Relaxed structures from a DFT study of F at the Σ3 (111)[1-10] symmetric tilt grain boundary in fcc Ir

They can include metastable forms and reference structures, such as a clean host or a free molecule. Learned potentials proposed many of the starting structures, and made any amorphous part.

A slab (FIr143), relaxed in r2SCAN with the first 12 atoms held:
144
Lattice="8.1564 -4.7091 0 8.1564 4.7091 0 0 0 37.32" pbc="T T F"
Ir 6.118 -3.532 19.77
Ir 8.836 -3.532 19.77
Ir 2.04 -1.178 19.77
Ir 4.759 -1.178 19.77
Ir 7.477 -1.178 19.77
Ir 10.196 -1.178 19.77
Ir 12.915 -1.178 19.77
Ir 3.399 1.177 19.77
Ir 6.118 1.177 19.77
Ir 8.837 1.177 19.77
Ir 11.556 1.177 19.77
Ir 7.477 3.531 19.77
F 2.991 1.106 4.593
Ir 4.772 -1.205 6.517
Ir 7.459 -1.167 6.537
Ir 12.917 -1.151 6.515
Ir 10.196 -1.125 6.545
Ir 3.372 1.181 6.488
Ir 6.127 1.171 6.51
Ir 8.812 1.17 6.507
Ir 11.552 1.175 6.508
Ir 14.248 1.177 6.54
Ir 7.463 3.511 6.541
Ir 10.183 3.472 6.544
Ir 7.504 -2.762 8.64
Ir 10.168 -2.767 8.627
Ir 0.672 -0.353 8.643
Ir 3.374 -0.36 8.648
Ir 4.729 1.967 8.647
Ir 4.75 -2.735 8.695
Ir 6.098 -0.398 8.689
Ir 8.826 -0.418 8.682
Ir 11.559 -0.401 8.693
Ir 14.29 -0.386 8.681
Ir 7.475 1.961 8.697
Ir 10.18 1.967 8.682
Ir 7.476 -4.313 10.88
Ir 6.113 -1.96 10.888
Ir 8.836 -1.965 10.88
Ir 11.558 -1.961 10.883
Ir 2.033 0.394 10.882
Ir 4.754 0.401 10.875
Ir 7.47 0.389 10.879
Ir 10.194 0.393 10.874
Ir 12.915 0.398 10.88
Ir 8.835 2.745 10.886
Ir 11.548 2.746 10.881
Ir 6.128 2.751 10.895
Ir 6.119 -3.532 13.114
Ir 8.837 -3.531 13.103
Ir 2.039 -1.174 13.113
Ir 4.76 -1.178 13.097
Ir 7.477 -1.179 13.114
Ir 10.194 -1.182 13.113
Ir 12.906 -1.183 13.1
Ir 3.396 1.177 13.111
Ir 6.114 1.177 13.113
Ir 8.836 1.182 13.1
Ir 11.553 1.176 13.113
Ir 7.477 3.534 13.115
Ir 4.756 -2.746 15.33
Ir 7.477 -2.748 15.335
Ir 10.193 -2.748 15.338
Ir 3.399 -0.394 15.332
Ir 6.116 -0.393 15.331
Ir 8.835 -0.39 15.329
Ir 11.552 -0.39 15.331
Ir 14.269 -0.393 15.331
Ir 4.755 1.962 15.333
Ir 7.474 1.962 15.332
Ir 10.194 1.963 15.331
Ir 8.831 4.316 15.333
Ir 7.476 -4.316 17.543
Ir 6.115 -1.962 17.542
Ir 8.834 -1.962 17.544
Ir 11.554 -1.962 17.542
Ir 2.037 0.394 17.543
Ir 4.756 0.393 17.54
Ir 7.475 0.393 17.541
Ir 10.194 0.392 17.541
Ir 12.913 0.393 17.54
Ir 6.116 2.747 17.541
Ir 8.835 2.747 17.542
Ir 11.553 2.747 17.541
Ir 7.475 -4.315 22.001
Ir 3.397 -1.961 22.002
Ir 6.115 -1.961 22.002
Ir 8.834 -1.961 22.001
Ir 11.553 -1.961 22.002
Ir 2.037 0.394 22.001
Ir 4.756 0.394 22.001
Ir 7.475 0.393 22.001
Ir 10.194 0.394 22.002
Ir 12.912 0.394 22.001
Ir 6.115 2.748 22.002
Ir 8.834 2.748 22.002
Ir 4.756 -2.746 24.211
Ir 7.475 -2.746 24.211
Ir 10.194 -2.746 24.211
Ir 0.678 -0.391 24.21
Ir 3.397 -0.391 24.211
Ir 6.115 -0.391 24.21
Ir 8.834 -0.392 24.211
Ir 11.553 -0.392 24.21
Ir 14.272 -0.391 24.211
Ir 4.756 1.963 24.211
Ir 7.475 1.963 24.211
Ir 10.194 1.963 24.211
Ir 6.117 -3.532 26.442
Ir 8.836 -3.532 26.441
Ir 2.039 -1.177 26.442
Ir 4.758 -1.177 26.442
Ir 7.476 -1.177 26.442
Ir 10.195 -1.177 26.442
Ir 12.914 -1.177 26.442
Ir 3.398 1.177 26.442
Ir 6.117 1.177 26.442
Ir 8.836 1.177 26.442
Ir 11.555 1.178 26.442
Ir 7.476 3.532 26.442
Ir 7.475 -4.316 28.649
Ir 3.397 -1.961 28.649
Ir 6.115 -1.961 28.648
Ir 8.834 -1.961 28.649
Ir 11.553 -1.961 28.649
Ir 2.037 0.393 28.649
Ir 4.756 0.393 28.649
Ir 7.475 0.393 28.649
Ir 10.194 0.393 28.649
Ir 12.913 0.393 28.649
Ir 6.116 2.748 28.649
Ir 8.835 2.748 28.648
Ir 4.756 -2.746 30.82
Ir 7.475 -2.746 30.819
Ir 10.194 -2.746 30.819
Ir 0.678 -0.392 30.819
Ir 3.397 -0.392 30.819
Ir 6.116 -0.392 30.82
Ir 8.835 -0.392 30.82
Ir 11.553 -0.392 30.82
Ir 14.272 -0.392 30.82
Ir 4.756 1.963 30.819
Ir 7.475 1.963 30.82
Ir 10.194 1.963 30.82
